Relaxed structures from a DFT study of O at the Σ5 (001) twist grain boundary in fcc Cu

They can include metastable forms and reference structures, such as a clean host or a free molecule. Learned potentials proposed many of the starting structures, and made any amorphous part.

A periodic cell (Cu150O), relaxed in r2SCAN with the first 20 atoms held:
151
Lattice="5.6536 5.6536 0 -5.6536 5.6536 0 -2.8221 -0.5261 27.4167" pbc="T T T"
Cu 0.778 2.521 0.184
Cu -0.217 4.824 0.183
Cu -3.695 6.005 0.18
Cu 1.959 6.004 0.18
Cu -1.391 6.999 0.187
Cu 4.263 6.999 0.187
Cu 0.778 8.175 0.184
Cu -0.217 10.479 0.183
Cu -1.39 2.632 25.441
Cu -3.695 3.625 25.447
Cu -5.87 4.803 25.442
Cu -0.216 4.804 25.442
Cu -4.876 7.107 25.445
Cu 0.778 7.106 25.445
Cu -1.39 8.286 25.441
Cu -3.695 9.279 25.447
Cu -2.543 0.307 25.665
Cu -2.543 5.96 25.665
Cu -5.37 3.142 27.379
Cu 0.284 3.142 27.379
Cu -0.872 3.117 1.916
Cu -4.212 4.229 1.913
Cu 1.44 4.229 1.915
Cu -1.986 5.344 1.916
Cu 3.667 5.343 1.913
Cu -3.098 7.655 1.915
Cu 2.555 7.655 1.916
Cu -0.871 8.771 1.916
Cu 0.286 0.846 1.977
Cu 0.286 6.498 1.978
Cu -1.418 1.412 3.712
Cu 0.852 2.55 3.713
Cu -2.54 3.672 3.725
Cu 3.112 3.672 3.724
Cu -0.279 4.795 3.714
Cu -3.662 5.934 3.713
Cu 1.992 5.933 3.713
Cu -1.417 7.066 3.714
Cu 0.854 8.202 3.712
Cu -0.279 10.449 3.711
Cu 0.288 0.845 5.489
Cu -0.843 3.106 5.503
Cu -4.235 4.238 5.499
Cu 1.419 4.239 5.504
Cu -1.971 5.37 5.505
Cu 3.683 5.367 5.498
Cu 0.291 6.498 5.488
Cu -3.105 7.63 5.504
Cu 2.55 7.629 5.505
Cu -0.84 8.76 5.501
Cu -1.41 1.403 7.285
Cu 0.853 2.545 7.28
Cu -2.54 3.675 7.287
Cu -0.276 4.808 7.288
Cu -3.669 5.928 7.284
Cu 1.989 5.927 7.285
Cu -1.395 7.072 7.28
Cu 0.862 8.194 7.288
Cu -2.531 9.332 7.286
Cu -0.275 10.449 7.284
Cu -5.371 6.488 9.031
Cu -3.097 7.637 9.037
Cu -0.849 3.108 9.066
Cu -4.24 4.24 9.095
Cu 1.417 4.241 9.075
Cu -1.959 5.384 9.066
Cu 3.693 5.355 9.1
Cu 0.304 6.499 9.071
Cu 2.558 7.62 9.065
Cu -0.826 8.758 9.088
Cu -0.282 4.819 10.82
Cu -3.527 5.982 10.81
Cu -1.497 1.48 10.854
Cu 0.85 2.567 10.854
Cu -2.583 3.693 10.907
Cu 2.041 5.909 10.927
Cu -1.357 7.146 10.918
Cu 0.927 8.129 10.858
Cu -2.594 9.27 10.851
Cu -0.345 10.279 10.979
O -5.324 6.391 11.663
Cu 1.334 4.236 12.633
Cu -1.898 5.398 12.629
Cu 0.297 6.428 12.635
Cu -0.878 3.233 12.652
Cu -3.139 2.02 12.855
Cu -3.008 7.67 12.878
Cu -4.28 5.363 13.113
Cu 0.236 8.819 13.052
Cu -1.94 9.923 13.064
Cu -0.945 0.837 13.184
Cu -0.28 4.825 14.61
Cu -3.647 3.704 14.762
Cu 2.004 3.651 14.831
Cu 3.008 5.95 14.778
Cu -2.582 5.993 14.828
Cu -4.814 7.142 14.794
Cu 0.858 7.13 14.833
Cu -1.418 8.17 14.786
Cu -1.473 2.546 14.852
Cu -5.959 4.808 14.862
Cu -0.867 0.87 16.58
Cu -3.134 2.005 16.605
Cu 0.262 3.15 16.558
Cu -1.975 4.273 16.558
Cu -4.25 5.391 16.584
Cu 1.379 5.382 16.558
Cu -0.851 6.5 16.558
Cu -3.119 7.651 16.608
Cu 0.268 8.779 16.595
Cu -2 9.913 16.591
Cu -1.421 2.572 18.356
Cu -3.684 3.699 18.362
Cu 1.959 3.697 18.363
Cu -5.948 4.827 18.356
Cu -0.292 4.825 18.366
Cu -2.549 5.953 18.359
Cu 3.092 5.956 18.355
Cu -4.823 7.093 18.357
Cu 0.829 7.079 18.365
Cu -1.421 8.214 18.364
Cu -0.858 0.87 20.137
Cu -3.119 1.999 20.134
Cu -5.379 3.131 20.147
Cu -1.986 4.261 20.141
Cu -4.25 5.392 20.137
Cu 1.406 5.388 20.143
Cu -0.858 6.523 20.144
Cu -3.122 7.652 20.137
Cu -1.985 9.915 20.136
Cu 0.272 3.129 20.152
Cu -2.55 0.303 21.912
Cu -1.428 2.562 21.924
Cu -3.673 3.695 21.921
Cu -5.942 4.834 21.922
Cu -0.289 4.833 21.924
Cu -2.553 5.956 21.914
Cu -4.812 7.078 21.924
Cu 0.844 7.08 21.922
Cu -1.427 8.219 21.922
Cu -3.671 9.348 21.923
Cu -3.104 1.974 23.716
Cu -5.372 3.129 23.652
Cu 0.281 3.13 23.653
Cu -1.992 4.285 23.716
Cu -4.219 5.399 23.717
Cu 1.437 5.401 23.717
Cu -6.53 6.512 23.716
Cu -0.876 6.513 23.714
Cu -3.103 7.627 23.717
Cu -1.992 9.939 23.716

A periodic cell (Cu150O), relaxed in r2SCAN with the first 20 atoms held:
151
Lattice="5.6536 5.6536 0 -5.6536 5.6536 0 -2.8221 -0.5261 27.4167" pbc="T T T"
Cu 0.778 2.521 0.184
Cu -0.217 4.824 0.183
Cu -3.695 6.005 0.18
Cu 1.959 6.004 0.18
Cu -1.391 6.999 0.187
Cu 4.263 6.999 0.187
Cu 0.778 8.175 0.184
Cu -0.217 10.479 0.183
Cu -1.39 2.632 25.441
Cu -3.695 3.625 25.447
Cu -5.87 4.803 25.442
Cu -0.216 4.804 25.442
Cu -4.876 7.107 25.445
Cu 0.778 7.106 25.445
Cu -1.39 8.286 25.441
Cu -3.695 9.279 25.447
Cu -2.543 0.307 25.665
Cu -2.543 5.96 25.665
Cu -5.37 3.142 27.379
Cu 0.284 3.142 27.379
Cu -0.871 3.122 1.918
Cu -4.213 4.233 1.914
Cu 1.44 4.233 1.917
Cu -1.986 5.348 1.917
Cu 3.668 5.349 1.917
Cu -3.098 7.659 1.918
Cu 2.555 7.659 1.915
Cu -0.871 8.775 1.917
Cu 0.286 0.85 1.979
Cu 0.286 6.503 1.979
Cu -1.417 1.423 3.717
Cu 0.851 2.558 3.717
Cu -2.54 3.681 3.727
Cu 3.115 3.68 3.725
Cu -0.279 4.804 3.718
Cu -3.661 5.941 3.716
Cu 1.991 5.942 3.716
Cu -1.416 7.073 3.717
Cu 0.856 8.211 3.715
Cu -0.278 10.456 3.712
Cu 0.288 0.856 5.49
Cu -0.843 3.121 5.512
Cu 1.422 4.249 5.503
Cu -4.232 4.252 5.504
Cu -1.969 5.381 5.51
Cu 3.684 5.38 5.5
Cu 0.291 6.512 5.495
Cu -3.104 7.643 5.505
Cu 2.55 7.643 5.511
Cu -0.839 8.772 5.501
Cu -1.399 1.415 7.29
Cu 0.85 2.551 7.287
Cu -2.539 3.691 7.295
Cu -0.265 4.827 7.293
Cu 1.994 5.945 7.287
Cu -3.674 5.951 7.285
Cu -1.398 7.087 7.285
Cu 0.854 8.216 7.292
Cu -2.528 9.343 7.287
Cu -0.276 10.472 7.286
Cu -3.1 7.654 9.047
Cu -0.828 3.123 9.063
Cu 1.433 4.246 9.069
Cu -4.253 4.274 9.087
Cu -1.964 5.41 9.056
Cu 3.693 5.372 9.099
Cu -5.37 6.496 9.106
Cu 0.307 6.524 9.08
Cu 2.56 7.639 9.055
Cu -0.835 8.797 9.106
Cu -1.436 1.464 10.846
Cu -2.485 3.731 10.799
Cu -0.255 4.822 10.803
Cu -3.618 6.037 10.828
Cu 0.869 8.154 10.813
Cu 0.84 2.506 10.905
Cu 2.056 5.915 10.913
Cu -1.384 7.136 10.911
Cu -2.585 9.278 10.855
Cu -6.021 4.863 11.031
O -3.803 3.561 12.255
Cu -0.815 3.178 12.628
Cu 1.332 4.249 12.619
Cu -1.88 5.413 12.612
Cu 0.288 6.408 12.623
Cu -3.116 7.645 12.836
Cu -3.048 1.824 12.93
Cu -0.816 0.782 13.052
Cu -4.309 5.376 13.056
Cu 0.097 8.782 13.081
Cu -1.978 9.965 13.058
Cu -0.309 4.801 14.597
Cu -4.807 7.121 14.74
Cu -1.446 2.509 14.83
Cu -3.658 3.662 14.81
Cu 1.985 3.653 14.826
Cu 3.045 5.935 14.792
Cu -2.595 5.963 14.818
Cu 0.842 7.087 14.837
Cu -1.463 8.156 14.772
Cu -5.955 4.807 14.857
Cu 0.263 3.126 16.549
Cu -1.972 4.251 16.544
Cu -0.854 0.855 16.582
Cu -3.126 1.98 16.597
Cu -4.252 5.376 16.577
Cu 1.369 5.363 16.557
Cu -0.868 6.486 16.553
Cu -3.13 7.636 16.595
Cu 0.258 8.758 16.58
Cu -2.005 9.899 16.588
Cu -1.421 2.558 18.355
Cu -3.685 3.683 18.355
Cu 1.955 3.683 18.361
Cu -5.948 4.808 18.355
Cu -0.299 4.81 18.357
Cu -2.553 5.937 18.355
Cu 3.091 5.942 18.352
Cu -4.82 7.077 18.356
Cu 0.827 7.066 18.356
Cu -1.426 8.199 18.355
Cu -0.859 0.858 20.132
Cu -3.122 1.989 20.131
Cu -5.38 3.118 20.144
Cu 0.27 3.119 20.148
Cu -1.988 4.249 20.138
Cu -4.25 5.379 20.134
Cu 1.402 5.378 20.138
Cu -0.859 6.512 20.139
Cu -3.122 7.641 20.133
Cu -1.988 9.902 20.132
Cu -2.551 0.296 21.908
Cu -1.429 2.555 21.922
Cu -3.674 3.687 21.921
Cu -5.944 4.826 21.919
Cu -0.289 4.826 21.921
Cu -2.553 5.949 21.911
Cu -4.813 7.071 21.919
Cu 0.842 7.073 21.921
Cu -1.429 8.211 21.919
Cu -3.673 9.34 21.921
Cu -3.105 1.969 23.716
Cu -5.374 3.126 23.653
Cu 0.28 3.125 23.653
Cu -1.992 4.281 23.714
Cu -4.219 5.397 23.716
Cu 1.436 5.396 23.715
Cu -6.53 6.507 23.713
Cu -0.877 6.509 23.713
Cu -3.104 7.624 23.715
Cu -1.992 9.935 23.713

A periodic cell (Cu150O), relaxed in r2SCAN with the first 20 atoms held:
151
Lattice="5.6536 5.6536 0 -5.6536 5.6536 0 -2.8221 -0.5261 27.4167" pbc="T T T"
Cu 0.778 2.521 0.184
Cu -0.217 4.824 0.183
Cu -3.695 6.005 0.18
Cu 1.959 6.004 0.18
Cu -1.391 6.999 0.187
Cu 4.263 6.999 0.187
Cu 0.778 8.175 0.184
Cu -0.217 10.479 0.183
Cu -1.39 2.632 25.441
Cu -3.695 3.625 25.447
Cu -5.87 4.803 25.442
Cu -0.216 4.804 25.442
Cu -4.876 7.107 25.445
Cu 0.778 7.106 25.445
Cu -1.39 8.286 25.441
Cu -3.695 9.279 25.447
Cu -2.543 0.307 25.665
Cu -2.543 5.96 25.665
Cu -5.37 3.142 27.379
Cu 0.284 3.142 27.379
Cu -0.872 3.115 1.917
Cu -4.214 4.228 1.915
Cu 1.441 4.227 1.915
Cu -1.988 5.341 1.915
Cu 3.667 5.343 1.916
Cu -3.098 7.653 1.918
Cu 2.555 7.653 1.917
Cu -0.871 8.769 1.92
Cu 0.285 0.843 1.979
Cu 0.286 6.497 1.98
Cu -1.417 1.408 3.717
Cu 0.852 2.545 3.714
Cu -2.542 3.668 3.726
Cu 3.112 3.67 3.727
Cu -0.28 4.791 3.713
Cu -3.664 5.929 3.718
Cu 1.993 5.931 3.717
Cu -1.418 7.061 3.715
Cu 0.853 8.201 3.717
Cu -0.279 10.445 3.718
Cu 0.288 0.839 5.498
Cu -0.843 3.099 5.504
Cu -4.234 4.232 5.508
Cu 1.416 4.235 5.5
Cu -1.971 5.361 5.502
Cu 3.684 5.364 5.512
Cu 0.289 6.495 5.49
Cu -3.105 7.626 5.506
Cu 2.549 7.624 5.512
Cu -0.845 8.753 5.504
Cu -1.402 1.406 7.293
Cu 0.854 2.541 7.286
Cu -2.53 3.669 7.296
Cu -0.275 4.801 7.284
Cu -3.66 5.923 7.286
Cu 1.975 5.922 7.29
Cu -1.404 7.049 7.286
Cu 0.849 8.181 7.288
Cu -2.545 9.324 7.289
Cu -0.267 10.443 7.295
Cu -3.095 7.624 9.049
Cu -0.821 3.121 9.087
Cu -4.226 4.217 9.081
Cu 1.398 4.24 9.106
Cu -1.951 5.36 9.106
Cu 3.679 5.351 9.064
Cu -5.341 6.489 9.06
Cu 0.276 6.483 9.099
Cu 2.544 7.614 9.055
Cu -0.849 8.742 9.069
Cu -1.369 1.353 10.803
Cu 0.94 2.49 10.832
Cu -2.596 3.655 10.808
Cu -5.929 4.777 10.804
Cu 2.017 5.957 10.847
Cu -3.613 5.907 10.915
Cu -1.472 7.108 10.856
Cu 0.818 8.121 10.911
Cu -2.591 9.338 10.904
Cu -0.237 4.889 11.032
O -1.545 2.674 12.257
Cu -4.349 4.234 12.621
Cu 3.728 5.337 12.631
Cu -5.339 6.403 12.613
Cu -0.85 8.846 12.619
Cu -3.112 7.645 12.836
Cu -3.28 1.922 12.934
Cu 0.271 3.18 13.059
Cu -1.976 4.432 13.079
Cu 1.33 5.346 13.054
Cu -0.796 6.504 13.062
Cu -5.961 4.84 14.597
Cu 2.017 3.685 14.74
Cu -1.444 2.534 14.812
Cu -3.671 3.689 14.838
Cu -2.601 5.991 14.775
Cu 3.056 5.976 14.831
Cu -4.795 7.126 14.818
Cu 0.828 7.14 14.792
Cu -1.454 8.201 14.827
Cu -0.297 4.83 14.86
Cu -0.855 0.851 16.546
Cu -3.127 2.003 16.598
Cu 0.271 3.13 16.577
Cu -2 4.273 16.583
Cu -4.274 5.399 16.553
Cu 1.402 5.387 16.584
Cu -0.858 6.538 16.588
Cu -3.123 7.664 16.596
Cu 0.256 8.816 16.559
Cu -1.981 9.924 16.551
Cu -1.421 2.564 18.355
Cu -3.695 3.705 18.357
Cu 1.969 3.7 18.358
Cu -5.949 4.834 18.358
Cu -0.296 4.829 18.355
Cu -2.561 5.961 18.354
Cu 3.104 5.957 18.355
Cu -4.823 7.088 18.358
Cu 0.835 7.098 18.355
Cu -1.421 8.234 18.362
Cu -0.858 0.874 20.141
Cu -3.119 2.003 20.133
Cu -5.379 3.134 20.149
Cu 0.273 3.134 20.146
Cu -1.987 4.263 20.133
Cu -4.25 5.393 20.138
Cu 1.404 5.395 20.133
Cu -0.857 6.528 20.133
Cu -3.121 7.657 20.133
Cu -1.986 9.92 20.14
Cu -2.552 0.307 21.912
Cu -1.428 2.568 21.922
Cu -3.671 3.698 21.921
Cu -5.941 4.836 21.922
Cu -0.29 4.836 21.919
Cu -2.55 5.96 21.908
Cu -4.811 7.083 21.922
Cu 0.842 7.082 21.919
Cu -1.428 8.219 21.922
Cu -3.673 9.352 21.919
Cu -3.104 1.975 23.716
Cu -5.372 3.13 23.653
Cu 0.281 3.131 23.652
Cu -1.992 4.288 23.715
Cu -4.218 5.401 23.716
Cu 1.435 5.402 23.715
Cu -6.53 6.513 23.715
Cu -0.876 6.513 23.713
Cu -3.104 7.628 23.715
Cu -1.992 9.94 23.714

A slab (Cu150O), relaxed in r2SCAN with the first 20 atoms held:
151
Lattice="5.6536 5.6536 0 -5.6536 5.6536 0 0 0 38.16" pbc="T T F"
Cu 0.785 1.468 17.111
Cu -1.386 2.646 17.111
Cu 1.963 3.638 17.111
Cu -0.207 4.817 17.111
Cu 0.785 7.121 17.111
Cu -1.386 8.3 17.111
Cu 1.963 9.292 17.111
Cu -0.207 10.47 17.111
Cu -2.538 5.969 17.332
Cu 3.116 5.969 17.332
Cu 0.289 3.142 19.046
Cu 0.289 8.796 19.046
Cu -3.035 4.294 19.266
Cu 2.619 4.294 19.266
Cu -0.863 5.473 19.266
Cu 4.791 5.473 19.266
Cu -4.213 6.466 19.266
Cu 1.441 6.465 19.266
Cu -2.042 7.644 19.266
Cu 3.612 7.644 19.266
Cu 0.855 1.446 6.49
Cu -1.407 2.576 6.49
Cu -3.668 3.708 6.49
Cu 1.985 3.708 6.49
Cu -0.277 4.838 6.49
Cu -2.538 5.969 6.49
Cu 3.116 5.969 6.49
Cu 0.854 7.1 6.49
Cu -1.408 8.23 6.49
Cu -0.277 10.492 6.49
Cu -0.841 0.881 8.221
Cu 0.289 3.142 8.22
Cu -1.972 4.272 8.221
Cu 3.681 4.272 8.221
Cu -4.234 5.403 8.221
Cu 1.419 5.403 8.221
Cu -0.842 6.535 8.221
Cu -3.104 7.666 8.221
Cu 2.55 7.665 8.221
Cu 0.289 8.796 8.221
Cu 0.853 1.447 10.014
Cu -1.407 2.578 10.014
Cu -3.669 3.706 10.014
Cu 1.984 3.706 10.014
Cu -0.276 4.838 10.014
Cu -2.538 5.969 10.012
Cu 3.116 5.969 10.012
Cu 0.853 7.1 10.014
Cu -1.407 8.231 10.014
Cu -0.276 10.491 10.015
Cu -0.842 0.882 11.797
Cu 0.289 3.142 11.807
Cu -1.971 4.273 11.798
Cu 3.682 4.273 11.798
Cu -4.234 5.402 11.798
Cu 1.42 5.402 11.797
Cu -0.842 6.536 11.798
Cu -3.105 7.665 11.798
Cu 2.549 7.665 11.798
Cu 0.289 8.796 11.808
Cu 0.854 1.438 13.583
Cu -1.415 2.577 13.583
Cu -3.661 3.708 13.583
Cu 1.993 3.707 13.583
Cu -0.277 4.846 13.584
Cu -2.538 5.969 13.573
Cu 3.116 5.969 13.573
Cu 0.854 7.092 13.584
Cu -1.415 8.23 13.583
Cu -0.277 10.5 13.583
Cu 0.289 3.142 15.318
Cu 0.289 8.796 15.318
Cu -0.867 0.871 15.381
Cu -1.982 4.298 15.381
Cu 3.671 4.298 15.381
Cu -4.209 5.413 15.38
Cu 1.445 5.413 15.381
Cu -0.867 6.525 15.381
Cu -3.094 7.64 15.381
Cu 2.56 7.64 15.381
Cu -0.266 1.472 20.999
Cu 1.961 2.587 21.002
Cu -1.383 3.699 21
Cu -4.809 4.813 21
Cu 0.845 4.814 21
Cu -0.267 7.126 21
Cu 1.96 8.24 21.001
Cu -1.383 9.352 21
Cu -2.539 5.969 21.063
Cu 3.115 5.971 21.063
Cu -1.972 2.02 22.8
Cu 0.288 3.144 22.812
Cu -3.104 4.267 22.802
Cu 2.55 4.267 22.8
Cu -0.834 5.404 22.799
Cu 4.82 5.404 22.799
Cu -4.244 6.536 22.799
Cu 1.41 6.536 22.801
Cu -1.972 7.673 22.802
Cu 0.289 8.798 22.81
Cu -0.279 1.448 24.59
Cu 1.984 2.577 24.59
Cu -1.407 3.711 24.59
Cu -4.799 4.84 24.591
Cu 0.854 4.84 24.59
Cu -2.538 5.97 24.58
Cu 3.115 5.97 24.58
Cu -0.279 7.101 24.59
Cu 1.984 8.231 24.59
Cu -1.407 9.364 24.59
Cu -1.978 2.016 26.373
Cu 0.287 3.146 26.379
Cu -3.101 4.278 26.377
Cu 2.548 4.273 26.373
Cu -0.844 5.407 26.378
Cu 4.81 5.407 26.372
Cu -4.231 6.538 26.373
Cu 1.418 6.534 26.377
Cu -1.974 7.665 26.378
Cu 0.291 8.795 26.374
Cu -0.277 1.459 28.156
Cu 1.984 2.58 28.173
Cu -1.42 3.713 28.174
Cu -4.791 4.84 28.155
Cu 0.851 4.831 28.175
Cu -2.537 5.982 28.176
Cu 3.105 5.973 28.156
Cu -0.266 7.1 28.174
Cu 1.984 8.233 28.175
Cu -1.409 9.354 28.156
Cu -0.843 5.407 29.946
Cu 4.811 5.406 29.881
Cu -1.97 2.003 29.963
Cu 0.271 3.124 29.985
Cu -3.127 4.293 29.985
Cu 2.561 4.279 29.964
Cu -4.248 6.535 29.964
Cu 1.44 6.522 29.985
Cu -1.957 7.69 29.985
Cu 0.284 8.811 29.963
Cu 1.984 2.58 31.681
Cu -1.421 3.728 31.689
Cu 0.836 4.829 31.688
Cu -2.523 5.984 31.687
Cu -0.265 7.087 31.689
Cu 1.984 8.235 31.679
Cu -0.278 1.48 31.767
Cu -4.771 4.841 31.768
Cu 3.083 5.974 31.769
Cu -1.41 9.336 31.765
O 4.81 5.409 32.529

A slab (Cu149O), relaxed in r2SCAN with the first 20 atoms held:
150
Lattice="5.6536 5.6536 0 -5.6536 5.6536 0 0 0 38.16" pbc="T T F"
Cu 0.785 1.468 17.111
Cu -1.386 2.646 17.111
Cu 1.963 3.638 17.111
Cu -0.207 4.817 17.111
Cu 0.785 7.121 17.111
Cu -1.386 8.3 17.111
Cu 1.963 9.292 17.111
Cu -0.207 10.47 17.111
Cu -2.538 5.969 17.332
Cu 3.116 5.969 17.332
Cu 0.289 3.142 19.046
Cu 0.289 8.796 19.046
Cu -3.035 4.294 19.266
Cu 2.619 4.294 19.266
Cu -0.863 5.473 19.266
Cu 4.791 5.473 19.266
Cu -4.213 6.466 19.266
Cu 1.441 6.465 19.266
Cu -2.042 7.644 19.266
Cu 3.612 7.644 19.266
Cu 0.855 1.446 6.488
Cu -1.408 2.577 6.488
Cu -3.669 3.708 6.487
Cu 1.985 3.708 6.488
Cu -0.277 4.839 6.487
Cu -2.538 5.969 6.487
Cu 3.115 5.969 6.487
Cu 0.854 7.1 6.487
Cu -1.407 8.23 6.487
Cu -0.277 10.492 6.488
Cu -0.842 0.881 8.219
Cu 0.289 3.142 8.218
Cu -1.973 4.273 8.219
Cu 3.681 4.272 8.219
Cu -4.234 5.403 8.219
Cu 1.419 5.404 8.219
Cu -0.842 6.535 8.219
Cu -3.104 7.666 8.219
Cu 2.55 7.665 8.219
Cu 0.289 8.796 8.219
Cu 0.853 1.447 10.012
Cu -1.407 2.578 10.012
Cu -3.669 3.707 10.012
Cu 1.984 3.707 10.012
Cu -0.276 4.838 10.012
Cu -2.538 5.969 10.011
Cu 3.115 5.969 10.01
Cu 0.853 7.1 10.013
Cu -1.407 8.231 10.013
Cu -0.276 10.491 10.013
Cu -0.842 0.882 11.796
Cu 0.289 3.142 11.806
Cu -1.971 4.273 11.796
Cu 3.682 4.273 11.796
Cu -4.234 5.402 11.796
Cu 1.42 5.402 11.796
Cu -0.842 6.536 11.796
Cu -3.105 7.665 11.796
Cu 2.549 7.665 11.796
Cu 0.289 8.796 11.806
Cu 0.854 1.438 13.582
Cu -1.415 2.577 13.582
Cu -3.661 3.708 13.582
Cu 1.993 3.708 13.582
Cu -0.277 4.846 13.582
Cu -2.538 5.969 13.572
Cu 3.115 5.969 13.573
Cu 0.854 7.092 13.583
Cu -1.415 8.23 13.582
Cu -0.277 10.5 13.582
Cu 0.288 3.142 15.317
Cu 0.289 8.796 15.317
Cu -0.867 0.871 15.381
Cu -1.983 4.298 15.38
Cu 3.671 4.298 15.381
Cu -4.209 5.413 15.38
Cu 1.444 5.413 15.381
Cu -0.867 6.525 15.38
Cu -3.094 7.64 15.38
Cu 2.56 7.641 15.38
Cu -0.267 1.471 21.002
Cu 1.961 2.587 21.003
Cu -1.382 3.697 21.002
Cu -4.809 4.814 21.001
Cu 0.845 4.813 21.002
Cu -0.267 7.124 21.004
Cu 1.96 8.239 21.001
Cu -1.383 9.352 21.003
Cu -2.537 5.97 21.064
Cu 3.117 5.969 21.065
Cu -1.972 2.02 22.804
Cu 0.29 3.142 22.816
Cu -3.103 4.265 22.801
Cu 2.55 4.266 22.805
Cu -0.834 5.403 22.803
Cu 4.82 5.403 22.805
Cu -4.242 6.534 22.802
Cu 1.413 6.534 22.804
Cu -1.972 7.673 22.805
Cu 0.29 8.796 22.812
Cu -0.278 1.446 24.596
Cu 1.986 2.574 24.595
Cu -1.406 3.709 24.596
Cu -4.797 4.838 24.593
Cu 0.856 4.838 24.597
Cu -2.537 5.968 24.584
Cu 3.117 5.969 24.586
Cu -0.275 7.1 24.592
Cu 1.986 8.231 24.594
Cu -1.407 9.362 24.596
Cu -1.973 2.012 26.381
Cu 0.287 3.143 26.388
Cu -3.1 4.275 26.378
Cu 2.55 4.268 26.38
Cu -0.842 5.407 26.38
Cu 4.812 5.402 26.385
Cu -4.233 6.532 26.377
Cu 1.423 6.537 26.381
Cu -1.967 7.658 26.384
Cu 0.29 8.8 26.381
Cu -0.278 1.446 28.172
Cu 1.988 2.563 28.166
Cu -1.407 3.715 28.181
Cu -4.795 4.842 28.177
Cu 0.852 4.844 28.172
Cu -2.538 5.964 28.182
Cu 3.111 5.963 28.165
Cu -0.262 7.105 28.172
Cu 1.99 8.24 28.177
Cu -1.408 9.352 28.182
Cu -1.97 2.023 29.947
Cu 2.532 4.254 29.938
Cu 0.257 3.159 29.975
Cu -3.071 4.278 29.982
Cu -0.825 5.396 29.968
Cu 4.8 5.396 29.971
Cu -4.243 6.531 29.971
Cu 1.445 6.559 29.993
Cu -1.967 7.628 29.985
Cu 0.304 8.812 29.967
Cu -0.309 1.478 31.66
Cu 1.962 2.573 31.67
Cu 0.886 4.844 31.673
Cu 3.133 5.949 31.685
Cu -0.248 7.109 31.679
Cu -1.462 9.329 31.682
Cu -2.475 5.979 31.768
Cu 2.06 8.209 31.763
Cu 0.711 10.525 31.776
O -3.221 4.33 32.319
